Relaxed structures from a DFT study of these cases:
- a 2-atom Rh cluster on W(110)
- a single Rh adatom on W(110)
- a 3-atom Rh cluster on W(110)
- a 4-atom Rh cluster on W(110)
- a 5-atom Rh cluster on W(110)
- a 6-atom Rh cluster on W(110)

They can include metastable forms and reference structures, such as a clean host or a free molecule. Learned potentials proposed many of the starting structures, and made any amorphous part.

A slab (RhW96), relaxed in r2SCAN+rVV10 with the first 48 atoms held:
97
Lattice="10.9521 -7.7443 0 7.3014 10.3257 0 0 0 25.2" pbc="T T F"
W 7.301 -5.163 2
W 10.039 -5.163 2
W 3.651 -2.581 2
W 6.389 -2.581 2
W 9.127 -2.581 2
W 11.865 -2.581 2
W 0 0 2
W 2.738 0 2
W 5.476 0 2
W 8.214 0 2
W 10.952 0 2
W 13.69 0 2
W 1.825 2.581 2
W 4.563 2.581 2
W 7.301 2.581 2
W 10.039 2.581 2
W 12.778 2.581 2
W 15.516 2.581 2
W 3.651 5.163 2
W 6.389 5.163 2
W 9.127 5.163 2
W 11.865 5.163 2
W 5.476 7.744 2
W 8.214 7.744 2
W 9.127 -6.454 4.236
W 5.476 -3.872 4.236
W 8.214 -3.872 4.236
W 10.952 -3.872 4.236
W 1.825 -1.291 4.236
W 4.563 -1.291 4.236
W 7.301 -1.291 4.236
W 10.039 -1.291 4.236
W 12.778 -1.291 4.236
W 0.913 1.291 4.236
W 3.651 1.291 4.236
W 6.389 1.291 4.236
W 9.127 1.291 4.236
W 11.865 1.291 4.236
W 14.603 1.291 4.236
W 2.738 3.872 4.236
W 5.476 3.872 4.236
W 8.214 3.872 4.236
W 10.952 3.872 4.236
W 13.69 3.872 4.236
W 4.563 6.454 4.236
W 7.301 6.454 4.236
W 10.039 6.454 4.236
W 6.389 9.035 4.236
W 7.301 -5.163 6.479
W 10.041 -5.168 6.478
W 12.779 -5.158 6.482
W 3.646 -2.578 6.48
W 6.383 -2.582 6.478
W 9.113 -2.6 6.454
W 11.858 -2.578 6.488
W 14.597 -2.578 6.484
W 0.004 -0.003 6.48
W 2.74 0.003 6.48
W 5.48 0.003 6.482
W 8.22 -0.005 6.488
W 10.952 0 6.491
W 13.684 0.005 6.488
W 16.424 -0.003 6.482
W 4.564 2.583 6.487
W 7.307 2.578 6.484
W 10.046 2.578 6.488
W 12.79 2.6 6.454
W 15.521 2.582 6.478
W 6.388 5.161 6.487
W 9.125 5.158 6.482
W 11.863 5.168 6.478
W 8.212 7.742 6.48
W 9.13 -6.456 8.642
W 5.473 -3.87 8.641
W 8.208 -3.88 8.631
W 10.939 -3.885 8.635
W 13.679 -3.856 8.643
W 1.825 -1.29 8.646
W 4.554 -1.28 8.641
W 7.294 -1.307 8.636
W 15.497 -1.286 8.643
W 0.925 1.285 8.641
W 3.654 1.295 8.644
W 6.408 1.286 8.643
W 14.61 1.307 8.635
W 5.476 3.872 8.646
W 8.225 3.856 8.643
W 10.965 3.884 8.636
W 13.696 3.881 8.631
W 7.298 6.45 8.644
W 10.027 6.459 8.641
W 6.398 9.025 8.642
W 10.002 -1.343 8.677
W 12.758 -1.277 8.697
W 9.147 1.276 8.696
W 11.901 1.343 8.677
Rh 10.958 -0.004 10.49

A slab (RhW96), relaxed in RPBE with the first 48 atoms held:
97
Lattice="11.0765 -7.8323 0 7.3843 10.443 0 0 0 25.4863" pbc="T T F"
W 7.384 -5.222 2.023
W 10.153 -5.222 2.023
W 3.692 -2.61 2.023
W 6.462 -2.61 2.023
W 9.231 -2.61 2.023
W 12 -2.61 2.023
W 0 0 2.023
W 2.769 0 2.023
W 5.538 0 2.023
W 8.307 0 2.023
W 11.076 0 2.023
W 13.846 0 2.023
W 1.846 2.61 2.023
W 4.615 2.61 2.023
W 7.384 2.61 2.023
W 10.153 2.61 2.023
W 12.923 2.61 2.023
W 15.692 2.61 2.023
W 3.693 5.222 2.023
W 6.462 5.222 2.023
W 9.231 5.222 2.023
W 12 5.222 2.023
W 5.538 7.832 2.023
W 8.307 7.832 2.023
W 9.231 -6.527 4.284
W 5.538 -3.916 4.284
W 8.307 -3.916 4.284
W 11.076 -3.916 4.284
W 1.846 -1.306 4.284
W 4.615 -1.306 4.284
W 7.384 -1.306 4.284
W 10.153 -1.306 4.284
W 12.923 -1.306 4.284
W 0.923 1.306 4.284
W 3.692 1.306 4.284
W 6.462 1.306 4.284
W 9.231 1.306 4.284
W 12 1.306 4.284
W 14.769 1.306 4.284
W 2.769 3.916 4.284
W 5.538 3.916 4.284
W 8.307 3.916 4.284
W 11.076 3.916 4.284
W 13.846 3.916 4.284
W 4.615 6.527 4.284
W 7.384 6.527 4.284
W 10.153 6.527 4.284
W 6.462 9.138 4.284
W 9.217 -2.63 6.525
W 12.936 2.63 6.525
W 7.384 -5.221 6.551
W 10.155 -5.227 6.55
W 12.924 -5.216 6.555
W 3.688 -2.608 6.552
W 6.455 -2.611 6.55
W 11.992 -2.606 6.562
W 14.762 -2.606 6.557
W 0.004 -0.003 6.552
W 2.771 0.003 6.552
W 5.543 0.003 6.555
W 8.314 -0.006 6.562
W 11.076 0 6.569
W 13.839 0.006 6.562
W 16.61 -0.003 6.555
W 4.617 2.613 6.56
W 7.391 2.606 6.557
W 10.161 2.607 6.562
W 15.697 2.611 6.55
W 6.46 5.22 6.559
W 9.229 5.217 6.555
W 11.998 5.227 6.55
W 8.305 7.83 6.552
W 9.234 -6.529 8.732
W 5.534 -3.913 8.733
W 8.301 -3.925 8.721
W 11.063 -3.93 8.726
W 13.834 -3.9 8.734
W 1.846 -1.305 8.736
W 4.605 -1.296 8.732
W 7.376 -1.323 8.726
W 15.673 -1.3 8.734
W 0.936 1.299 8.732
W 3.695 1.309 8.734
W 6.48 1.3 8.734
W 14.777 1.323 8.726
W 5.538 3.916 8.735
W 8.319 3.901 8.734
W 11.09 3.93 8.726
W 13.852 3.925 8.721
W 7.382 6.523 8.734
W 10.141 6.534 8.732
W 6.472 9.128 8.732
W 10.116 -1.359 8.774
W 12.904 -1.292 8.79
W 9.249 1.292 8.79
W 12.037 1.359 8.774
Rh 11.08 -0.002 10.619

A slab (RhW96), relaxed in PBEsol with the first 48 atoms held:
97
Lattice="10.9275 -7.7269 0 7.285 10.3025 0 0 0 25.1433" pbc="T T F"
W 7.285 -5.151 1.995
W 10.017 -5.151 1.995
W 3.643 -2.575 1.995
W 6.375 -2.575 1.995
W 9.106 -2.575 1.995
W 11.838 -2.575 1.995
W 0 0 1.995
W 2.732 0 1.995
W 5.464 0 1.995
W 8.195 0 1.995
W 10.927 0 1.995
W 13.659 0 1.995
W 1.821 2.575 1.995
W 4.553 2.575 1.995
W 7.285 2.575 1.995
W 10.017 2.575 1.995
W 12.749 2.575 1.995
W 15.481 2.575 1.995
W 3.643 5.151 1.995
W 6.375 5.151 1.995
W 9.106 5.151 1.995
W 11.838 5.151 1.995
W 5.464 7.727 1.995
W 8.195 7.727 1.995
W 9.106 -6.439 4.227
W 5.464 -3.863 4.227
W 8.195 -3.863 4.227
W 10.927 -3.863 4.227
W 1.821 -1.288 4.227
W 4.553 -1.288 4.227
W 7.285 -1.288 4.227
W 10.017 -1.288 4.227
W 12.749 -1.288 4.227
W 0.911 1.288 4.227
W 3.643 1.288 4.227
W 6.375 1.288 4.227
W 9.106 1.288 4.227
W 11.838 1.288 4.227
W 14.57 1.288 4.227
W 2.732 3.863 4.227
W 5.464 3.863 4.227
W 8.195 3.863 4.227
W 10.927 3.863 4.227
W 13.659 3.863 4.227
W 4.553 6.439 4.227
W 7.285 6.44 4.227
W 10.017 6.44 4.227
W 6.375 9.015 4.227
W 9.093 -2.594 6.433
W 12.762 2.594 6.433
W 7.285 -5.151 6.459
W 10.018 -5.157 6.459
W 12.75 -5.146 6.462
W 3.638 -2.573 6.459
W 6.369 -2.576 6.459
W 11.832 -2.572 6.47
W 14.564 -2.571 6.465
W 0.004 -0.003 6.459
W 2.734 0.003 6.459
W 5.468 0.003 6.462
W 8.201 -0.005 6.47
W 10.927 0 6.478
W 13.654 0.005 6.47
W 16.387 -0.003 6.463
W 4.555 2.578 6.467
W 7.291 2.571 6.465
W 10.023 2.572 6.47
W 15.486 2.576 6.459
W 6.373 5.149 6.467
W 9.105 5.146 6.462
W 11.836 5.157 6.459
W 8.193 7.724 6.46
W 9.111 -6.442 8.614
W 5.459 -3.86 8.615
W 8.189 -3.873 8.604
W 10.915 -3.879 8.61
W 13.649 -3.848 8.616
W 1.821 -1.288 8.617
W 4.543 -1.279 8.613
W 7.274 -1.305 8.61
W 9.975 -1.347 8.648
W 15.462 -1.283 8.617
W 0.923 1.281 8.613
W 3.645 1.291 8.616
W 6.393 1.283 8.617
W 11.88 1.348 8.648
W 14.58 1.305 8.61
W 8.206 3.848 8.616
W 5.464 3.863 8.617
W 10.94 3.879 8.61
W 13.666 3.873 8.604
W 7.282 6.436 8.616
W 10.005 6.446 8.613
W 6.385 9.006 8.614
W 12.727 -1.272 8.67
W 9.128 1.272 8.67
Rh 10.929 -0.001 10.443

A slab (Rh2W96), relaxed in r2SCAN+rVV10 with the first 48 atoms held:
98
Lattice="10.9521 -7.7443 0 7.3014 10.3257 0 0 0 25.2" pbc="T T F"
W 7.301 -5.163 2
W 10.039 -5.163 2
W 3.651 -2.581 2
W 6.389 -2.581 2
W 9.127 -2.581 2
W 11.865 -2.581 2
W 0 0 2
W 2.738 0 2
W 5.476 0 2
W 8.214 0 2
W 10.952 0 2
W 13.69 0 2
W 1.825 2.581 2
W 4.563 2.581 2
W 7.301 2.581 2
W 10.039 2.581 2
W 12.778 2.581 2
W 15.516 2.581 2
W 3.651 5.163 2
W 6.389 5.163 2
W 9.127 5.163 2
W 11.865 5.163 2
W 5.476 7.744 2
W 8.214 7.744 2
W 9.127 -6.454 4.236
W 5.476 -3.872 4.236
W 8.214 -3.872 4.236
W 10.952 -3.872 4.236
W 1.825 -1.291 4.236
W 4.563 -1.291 4.236
W 7.301 -1.291 4.236
W 10.039 -1.291 4.236
W 12.778 -1.291 4.236
W 0.913 1.291 4.236
W 3.651 1.291 4.236
W 6.389 1.291 4.236
W 9.127 1.291 4.236
W 11.865 1.291 4.236
W 14.603 1.291 4.236
W 2.738 3.872 4.236
W 5.476 3.872 4.236
W 8.214 3.872 4.236
W 10.952 3.872 4.236
W 13.69 3.872 4.236
W 4.563 6.454 4.236
W 7.301 6.454 4.236
W 10.039 6.454 4.236
W 6.389 9.035 4.236
W 10.028 -5.178 6.455
W 12.772 -5.158 6.494
W 3.647 -2.58 6.478
W 6.379 -2.598 6.455
W 9.126 -2.583 6.496
W 11.863 -2.581 6.495
W 14.597 -2.578 6.494
W 0.003 -0.002 6.478
W 2.743 0.007 6.484
W 5.482 -0.004 6.494
W 8.215 -0.001 6.495
W 10.953 0.001 6.496
W 13.701 0.016 6.455
W 4.564 2.581 6.487
W 7.307 2.577 6.493
W 10.051 2.596 6.455
W 12.78 2.585 6.476
W 15.52 2.578 6.478
W 6.383 5.156 6.483
W 9.124 5.165 6.477
W 11.86 5.166 6.477
W 14.6 5.159 6.476
W 5.479 7.743 6.478
W 8.214 7.744 6.479
W 11.854 -6.462 8.638
W 8.197 -3.897 8.628
W 1.828 -1.287 8.641
W 4.559 -1.303 8.638
W 15.52 -1.278 8.637
W 3.66 1.303 8.645
W 11.883 1.316 8.627
W 14.618 1.289 8.633
W 5.468 3.859 8.644
W 8.224 3.881 8.637
W 10.946 3.885 8.632
W 13.691 3.872 8.641
W 16.435 3.859 8.634
W 7.299 6.45 8.641
W 10.037 6.455 8.645
W 12.763 6.455 8.632
W 6.391 9.033 8.646
W 10.91 -3.906 8.685
W 13.67 -3.858 8.701
W 7.283 -1.342 8.684
W 10.04 -1.292 8.722
W 12.796 -1.24 8.684
W 6.408 1.277 8.702
W 9.169 1.325 8.684
Rh 11.885 -2.593 10.501
Rh 8.188 0.018 10.5

A slab (Rh2W96), relaxed in r2SCAN+rVV10 with the first 48 atoms held:
98
Lattice="10.9521 -7.7443 0 7.3014 10.3257 0 0 0 25.2" pbc="T T F"
W 7.301 -5.163 2
W 10.039 -5.163 2
W 3.651 -2.581 2
W 6.389 -2.581 2
W 9.127 -2.581 2
W 11.865 -2.581 2
W 0 0 2
W 2.738 0 2
W 5.476 0 2
W 8.214 0 2
W 10.952 0 2
W 13.69 0 2
W 1.825 2.581 2
W 4.563 2.581 2
W 7.301 2.581 2
W 10.039 2.581 2
W 12.778 2.581 2
W 15.516 2.581 2
W 3.651 5.163 2
W 6.389 5.163 2
W 9.127 5.163 2
W 11.865 5.163 2
W 5.476 7.744 2
W 8.214 7.744 2
W 9.127 -6.454 4.236
W 5.476 -3.872 4.236
W 8.214 -3.872 4.236
W 10.952 -3.872 4.236
W 1.825 -1.291 4.236
W 4.563 -1.291 4.236
W 7.301 -1.291 4.236
W 10.039 -1.291 4.236
W 12.778 -1.291 4.236
W 0.913 1.291 4.236
W 3.651 1.291 4.236
W 6.389 1.291 4.236
W 9.127 1.291 4.236
W 11.865 1.291 4.236
W 14.603 1.291 4.236
W 2.738 3.872 4.236
W 5.476 3.872 4.236
W 8.214 3.872 4.236
W 10.952 3.872 4.236
W 13.69 3.872 4.236
W 4.563 6.454 4.236
W 7.301 6.454 4.236
W 10.039 6.454 4.236
W 6.389 9.035 4.236
W 7.308 -5.167 6.494
W 10.041 -5.164 6.497
W 3.645 -2.576 6.494
W 6.388 -2.581 6.486
W 9.132 -2.586 6.494
W 11.876 -2.567 6.455
W -0.001 0 6.496
W 2.736 0.001 6.497
W 5.469 0.004 6.494
W 8.208 -0.007 6.483
W 10.949 0.003 6.476
W 13.686 0.003 6.477
W 1.825 2.581 6.497
W 4.573 2.597 6.455
W 7.305 2.58 6.476
W 10.039 2.581 6.478
W 12.774 2.584 6.476
W 15.506 2.566 6.455
W 3.654 5.167 6.476
W 6.393 5.16 6.477
W 9.129 5.161 6.477
W 11.87 5.17 6.483
W 5.473 7.74 6.476
W 8.203 7.73 6.455
W 5.484 -3.86 8.642
W 7.293 -1.303 8.642
W 10.05 -1.282 8.637
W 12.771 -1.278 8.63
W 6.393 1.304 8.637
W 9.124 1.287 8.639
W 11.862 1.293 8.643
W 14.588 1.292 8.63
W 2.755 3.897 8.627
W 5.491 3.87 8.63
W 8.217 3.87 8.643
W 10.954 3.875 8.639
W 13.686 3.86 8.637
W 7.308 6.441 8.631
W 10.029 6.445 8.637
W 4.564 6.454 8.641
W 6.371 9.01 8.627
W 8.232 -3.883 8.702
W 10.994 -3.838 8.686
W 4.544 -1.276 8.701
W 0.914 1.292 8.724
W 3.67 1.342 8.686
W 16.41 3.822 8.687
W 9.086 9 8.685
Rh 9.993 -5.135 10.503
Rh 2.758 -0.016 10.503

A slab (Rh2W96), relaxed in r2SCAN+rVV10 with the first 48 atoms held:
98
Lattice="10.9521 -7.7443 0 7.3014 10.3257 0 0 0 25.2" pbc="T T F"
W 7.301 -5.163 2
W 10.039 -5.163 2
W 3.651 -2.581 2
W 6.389 -2.581 2
W 9.127 -2.581 2
W 11.865 -2.581 2
W 0 0 2
W 2.738 0 2
W 5.476 0 2
W 8.214 0 2
W 10.952 0 2
W 13.69 0 2
W 1.825 2.581 2
W 4.563 2.581 2
W 7.301 2.581 2
W 10.039 2.581 2
W 12.778 2.581 2
W 15.516 2.581 2
W 3.651 5.163 2
W 6.389 5.163 2
W 9.127 5.163 2
W 11.865 5.163 2
W 5.476 7.744 2
W 8.214 7.744 2
W 9.127 -6.454 4.236
W 5.476 -3.872 4.236
W 8.214 -3.872 4.236
W 10.952 -3.872 4.236
W 1.825 -1.291 4.236
W 4.563 -1.291 4.236
W 7.301 -1.291 4.236
W 10.039 -1.291 4.236
W 12.778 -1.291 4.236
W 0.913 1.291 4.236
W 3.651 1.291 4.236
W 6.389 1.291 4.236
W 9.127 1.291 4.236
W 11.865 1.291 4.236
W 14.603 1.291 4.236
W 2.738 3.872 4.236
W 5.476 3.872 4.236
W 8.214 3.872 4.236
W 10.952 3.872 4.236
W 13.69 3.872 4.236
W 4.563 6.454 4.236
W 7.301 6.454 4.236
W 10.039 6.454 4.236
W 6.389 9.035 4.236
W 7.313 -5.166 6.492
W 10.043 -5.165 6.5
W 12.774 -5.161 6.501
W 3.654 -2.577 6.486
W 6.398 -2.586 6.492
W 9.139 -2.585 6.489
W 11.884 -2.569 6.46
W 2.726 0.004 6.489
W 5.467 0.004 6.492
W 8.211 -0.005 6.486
W 10.949 0.002 6.479
W 13.688 0.005 6.474
W 4.552 2.585 6.492
W 7.295 2.577 6.482
W 10.033 2.582 6.478
W 12.767 2.584 6.477
W 15.498 2.564 6.451
W 18.234 2.568 6.46
W 3.668 5.179 6.451
W 6.4 5.16 6.477
W 9.133 5.162 6.478
W 11.871 5.168 6.481
W 5.479 7.739 6.474
W 8.217 7.742 6.479
W 5.497 -3.871 8.644
W 4.552 -1.274 8.645
W 7.313 -1.306 8.645
W 10.058 -1.288 8.638
W 12.793 -1.268 8.621
W 6.368 1.29 8.644
W 9.112 1.291 8.64
W 11.85 1.299 8.643
W 14.591 1.286 8.627
W 5.494 3.879 8.642
W 8.223 3.864 8.644
W 10.944 3.88 8.644
W 13.673 3.865 8.641
W 7.316 6.445 8.643
W 4.575 6.458 8.627
W 10.054 6.453 8.64
W 6.373 9.012 8.622
W 9.108 9.033 8.638
W 11.798 -6.503 8.704
W 8.267 -3.88 8.712
W 11.019 -3.823 8.705
W 3.598 1.301 8.711
W 16.375 3.804 8.673
W 2.793 3.94 8.675
Rh 9.961 -5.206 10.502
Rh 1.872 2.64 10.5

A slab (Rh2W96), relaxed in RPBE with the first 48 atoms held:
98
Lattice="11.0765 -7.8323 0 7.3843 10.443 0 0 0 25.4863" pbc="T T F"
W 7.384 -5.222 2.023
W 10.153 -5.222 2.023
W 3.692 -2.61 2.023
W 6.462 -2.61 2.023
W 9.231 -2.61 2.023
W 12 -2.61 2.023
W 0 0 2.023
W 2.769 0 2.023
W 5.538 0 2.023
W 8.307 0 2.023
W 11.076 0 2.023
W 13.846 0 2.023
W 1.846 2.61 2.023
W 4.615 2.61 2.023
W 7.384 2.61 2.023
W 10.153 2.61 2.023
W 12.923 2.61 2.023
W 15.692 2.61 2.023
W 3.693 5.222 2.023
W 6.462 5.222 2.023
W 9.231 5.222 2.023
W 12 5.222 2.023
W 5.538 7.832 2.023
W 8.307 7.832 2.023
W 9.231 -6.527 4.284
W 5.538 -3.916 4.284
W 8.307 -3.916 4.284
W 11.076 -3.916 4.284
W 1.846 -1.306 4.284
W 4.615 -1.306 4.284
W 7.384 -1.306 4.284
W 10.153 -1.306 4.284
W 12.923 -1.306 4.284
W 0.923 1.306 4.284
W 3.692 1.306 4.284
W 6.462 1.306 4.284
W 9.231 1.306 4.284
W 12 1.306 4.284
W 14.769 1.306 4.284
W 2.769 3.916 4.284
W 5.538 3.916 4.284
W 8.307 3.916 4.284
W 11.076 3.916 4.284
W 13.846 3.916 4.284
W 4.615 6.527 4.284
W 7.384 6.527 4.284
W 10.153 6.527 4.284
W 6.462 9.138 4.284
W 12.02 -2.598 6.533
W 13.843 0.005 6.546
W 12.911 2.614 6.549
W 15.673 2.593 6.521
W 18.44 2.598 6.533
W 3.711 5.239 6.522
W 6.472 5.219 6.549
W 5.541 7.827 6.546
W 7.396 -5.225 6.566
W 10.157 -5.224 6.578
W 12.918 -5.219 6.578
W 3.696 -2.605 6.559
W 6.471 -2.615 6.564
W 9.244 -2.616 6.562
W 2.756 0.005 6.563
W 5.528 0.005 6.564
W 8.304 -0.005 6.559
W 11.074 0.002 6.552
W 4.603 2.615 6.566
W 7.378 2.606 6.554
W 10.147 2.611 6.55
W 9.237 5.221 6.55
W 12.006 5.227 6.554
W 8.31 7.83 6.552
W 5.558 -3.916 8.735
W 4.604 -1.289 8.735
W 7.396 -1.321 8.736
W 10.173 -1.303 8.729
W 12.939 -1.282 8.712
W 6.441 1.306 8.735
W 9.217 1.307 8.731
W 11.985 1.314 8.734
W 14.756 1.3 8.717
W 5.558 3.925 8.732
W 8.317 3.908 8.734
W 11.068 3.924 8.734
W 13.826 3.907 8.731
W 4.628 6.532 8.717
W 7.399 6.518 8.734
W 10.167 6.526 8.731
W 6.445 9.114 8.712
W 9.211 9.135 8.729
W 11.931 -6.576 8.806
W 8.358 -3.923 8.804
W 11.145 -3.867 8.806
W 3.642 1.315 8.803
W 16.558 3.846 8.77
W 2.827 3.986 8.771
Rh 10.061 -5.262 10.632
Rh 1.909 2.666 10.63

A slab (Rh2W96), relaxed in PBEsol with the first 48 atoms held:
98
Lattice="10.9275 -7.7269 0 7.285 10.3025 0 0 0 25.1433" pbc="T T F"
W 7.285 -5.151 1.995
W 10.017 -5.151 1.995
W 3.643 -2.575 1.995
W 6.375 -2.575 1.995
W 9.106 -2.575 1.995
W 11.838 -2.575 1.995
W 0 0 1.995
W 2.732 0 1.995
W 5.464 0 1.995
W 8.195 0 1.995
W 10.927 0 1.995
W 13.659 0 1.995
W 1.821 2.575 1.995
W 4.553 2.575 1.995
W 7.285 2.575 1.995
W 10.017 2.575 1.995
W 12.749 2.575 1.995
W 15.481 2.575 1.995
W 3.643 5.151 1.995
W 6.375 5.151 1.995
W 9.106 5.151 1.995
W 11.838 5.151 1.995
W 5.464 7.727 1.995
W 8.195 7.727 1.995
W 9.106 -6.439 4.227
W 5.464 -3.863 4.227
W 8.195 -3.863 4.227
W 10.927 -3.863 4.227
W 1.821 -1.288 4.227
W 4.553 -1.288 4.227
W 7.285 -1.288 4.227
W 10.017 -1.288 4.227
W 12.749 -1.288 4.227
W 0.911 1.288 4.227
W 3.643 1.288 4.227
W 6.375 1.288 4.227
W 9.106 1.288 4.227
W 11.838 1.288 4.227
W 14.57 1.288 4.227
W 2.732 3.863 4.227
W 5.464 3.863 4.227
W 8.195 3.863 4.227
W 10.927 3.863 4.227
W 13.659 3.863 4.227
W 4.553 6.439 4.227
W 7.285 6.44 4.227
W 10.017 6.44 4.227
W 6.375 9.015 4.227
W 11.858 -2.563 6.441
W 15.463 2.559 6.431
W 18.193 2.562 6.441
W 3.66 5.168 6.431
W 7.296 -5.154 6.474
W 10.019 -5.154 6.486
W 12.746 -5.149 6.487
W 3.646 -2.57 6.468
W 6.385 -2.58 6.473
W 9.118 -2.58 6.471
W 2.72 0.005 6.471
W 5.453 0.004 6.473
W 8.192 -0.005 6.467
W 10.924 0.002 6.46
W 13.657 0.006 6.454
W 4.542 2.579 6.474
W 7.278 2.57 6.462
W 10.011 2.576 6.458
W 12.738 2.579 6.457
W 6.386 5.148 6.457
W 9.113 5.151 6.458
W 11.845 5.157 6.462
W 5.466 7.721 6.454
W 8.199 7.725 6.46
W 5.484 -3.863 8.618
W 4.542 -1.271 8.618
W 7.296 -1.304 8.618
W 10.034 -1.283 8.612
W 12.765 -1.261 8.596
W 6.354 1.288 8.618
W 9.094 1.289 8.613
W 11.823 1.298 8.615
W 14.556 1.282 8.6
W 16.327 3.787 8.648
W 2.797 3.939 8.649
W 5.486 3.872 8.615
W 8.205 3.856 8.615
W 10.918 3.871 8.615
W 13.637 3.855 8.615
W 4.568 6.445 8.601
W 7.3 6.429 8.615
W 10.03 6.438 8.613
W 6.359 8.988 8.596
W 9.089 9.011 8.613
W 11.761 -6.494 8.679
W 8.251 -3.875 8.688
W 11.004 -3.809 8.68
W 3.588 1.302 8.687
Rh 9.951 -5.196 10.46
Rh 1.863 2.632 10.458

A slab (Rh3W96), relaxed in r2SCAN+rVV10 with the first 48 atoms held:
99
Lattice="10.9521 -7.7443 0 7.3014 10.3257 0 0 0 25.2" pbc="T T F"
W 7.301 -5.163 2
W 10.039 -5.163 2
W 3.651 -2.581 2
W 6.389 -2.581 2
W 9.127 -2.581 2
W 11.865 -2.581 2
W 0 0 2
W 2.738 0 2
W 5.476 0 2
W 8.214 0 2
W 10.952 0 2
W 13.69 0 2
W 1.825 2.581 2
W 4.563 2.581 2
W 7.301 2.581 2
W 10.039 2.581 2
W 12.778 2.581 2
W 15.516 2.581 2
W 3.651 5.163 2
W 6.389 5.163 2
W 9.127 5.163 2
W 11.865 5.163 2
W 5.476 7.744 2
W 8.214 7.744 2
W 9.127 -6.454 4.236
W 5.476 -3.872 4.236
W 8.214 -3.872 4.236
W 10.952 -3.872 4.236
W 1.825 -1.291 4.236
W 4.563 -1.291 4.236
W 7.301 -1.291 4.236
W 10.039 -1.291 4.236
W 12.778 -1.291 4.236
W 0.913 1.291 4.236
W 3.651 1.291 4.236
W 6.389 1.291 4.236
W 9.127 1.291 4.236
W 11.865 1.291 4.236
W 14.603 1.291 4.236
W 2.738 3.872 4.236
W 5.476 3.872 4.236
W 8.214 3.872 4.236
W 10.952 3.872 4.236
W 13.69 3.872 4.236
W 4.563 6.454 4.236
W 7.301 6.454 4.236
W 10.039 6.454 4.236
W 6.389 9.035 4.236
W 7.297 -5.158 6.483
W 10.037 -5.188 6.462
W 3.645 -2.57 6.492
W 6.385 -2.571 6.491
W 9.136 -2.595 6.496
W 11.869 -2.59 6.504
W 14.608 -2.556 6.456
W 2.734 0.008 6.504
W 5.467 0.014 6.496
W 8.218 -0.01 6.492
W 10.957 -0.012 6.492
W 13.695 0.024 6.452
W 1.825 2.581 6.511
W 4.566 2.607 6.463
W 7.306 2.577 6.484
W 10.042 2.571 6.481
W 12.773 2.593 6.476
W 15.511 2.584 6.475
W 6.393 5.16 6.475
W 9.132 5.151 6.475
W 11.862 5.174 6.481
W 5.476 7.744 6.47
W 8.209 7.72 6.452
W 7.296 10.3 6.456
W 8.219 -3.891 8.639
W 5.464 -3.841 8.641
W 7.301 -1.291 8.647
W 15.528 -1.264 8.619
W 6.383 1.31 8.639
W 9.139 1.261 8.642
W 11.865 1.308 8.647
W 14.592 1.31 8.629
W 16.421 3.846 8.625
W 5.483 3.899 8.625
W 8.223 3.858 8.642
W 10.952 3.872 8.644
W 13.681 3.886 8.642
W 7.312 6.435 8.629
W 10.039 6.437 8.647
W 6.377 9.009 8.619
W 10.939 -3.972 8.721
W 13.733 -3.775 8.701
W 10.059 -1.339 8.711
W 4.543 -1.242 8.711
W 12.815 -1.209 8.674
W 0.87 1.193 8.701
W 3.664 1.389 8.722
W 9.089 8.953 8.674
Rh 11.878 -2.507 10.506
Rh 2.723 -0.076 10.508
Rh 1.827 2.58 10.521

A slab (Rh3W96), relaxed in r2SCAN+rVV10 with the first 48 atoms held:
99
Lattice="10.9521 -7.7443 0 7.3014 10.3257 0 0 0 25.2" pbc="T T F"
W 7.301 -5.163 2
W 10.039 -5.163 2
W 3.651 -2.581 2
W 6.389 -2.581 2
W 9.127 -2.581 2
W 11.865 -2.581 2
W 0 0 2
W 2.738 0 2
W 5.476 0 2
W 8.214 0 2
W 10.952 0 2
W 13.69 0 2
W 1.825 2.581 2
W 4.563 2.581 2
W 7.301 2.581 2
W 10.039 2.581 2
W 12.778 2.581 2
W 15.516 2.581 2
W 3.651 5.163 2
W 6.389 5.163 2
W 9.127 5.163 2
W 11.865 5.163 2
W 5.476 7.744 2
W 8.214 7.744 2
W 9.127 -6.454 4.236
W 5.476 -3.872 4.236
W 8.214 -3.872 4.236
W 10.952 -3.872 4.236
W 1.825 -1.291 4.236
W 4.563 -1.291 4.236
W 7.301 -1.291 4.236
W 10.039 -1.291 4.236
W 12.778 -1.291 4.236
W 0.913 1.291 4.236
W 3.651 1.291 4.236
W 6.389 1.291 4.236
W 9.127 1.291 4.236
W 11.865 1.291 4.236
W 14.603 1.291 4.236
W 2.738 3.872 4.236
W 5.476 3.872 4.236
W 8.214 3.872 4.236
W 10.952 3.872 4.236
W 13.69 3.872 4.236
W 4.563 6.454 4.236
W 7.301 6.454 4.236
W 10.039 6.454 4.236
W 6.389 9.035 4.236
W 10.943 -7.738 6.495
W 7.298 -5.161 6.507
W 10.028 -5.156 6.494
W 3.657 -2.586 6.486
W 6.405 -2.566 6.476
W 9.137 -2.563 6.461
W 11.875 -2.586 6.478
W 2.741 -0.008 6.488
W 5.484 -0.003 6.489
W 8.224 0.018 6.45
W 10.962 -0.007 6.469
W 13.698 -0.008 6.478
W 1.822 2.575 6.485
W 4.559 2.577 6.479
W 7.292 2.588 6.474
W 10.025 2.566 6.45
W 12.764 2.566 6.461
W 15.505 2.59 6.494
W 11.856 5.143 6.475
W 3.657 5.159 6.477
W 6.391 5.168 6.479
W 9.132 5.157 6.489
W 5.481 7.75 6.485
W 8.222 7.744 6.488
W 11.845 -6.453 8.643
W 10.962 -3.86 8.643
W 1.848 -1.307 8.649
W 10.064 -1.279 8.622
W 12.802 -1.308 8.645
W 3.646 1.279 8.645
W 6.388 1.305 8.639
W 9.125 1.291 8.609
W 11.861 1.264 8.622
W 14.595 1.278 8.643
W 17.334 1.309 8.643
W 2.747 3.86 8.643
W 5.464 3.881 8.643
W 8.2 3.867 8.639
W 4.578 6.45 8.642
W 7.31 6.462 8.644
W 9.074 -6.417 8.713
W 5.496 -3.885 8.681
W 8.267 -3.791 8.702
W 4.572 -1.309 8.702
W 7.351 -1.229 8.674
W 10.91 3.805 8.675
W 13.63 3.797 8.703
W 10.06 6.451 8.7
Rh 7.116 -5.027 10.489
Rh 6.236 -2.316 10.531
Rh 11.575 5.212 10.528
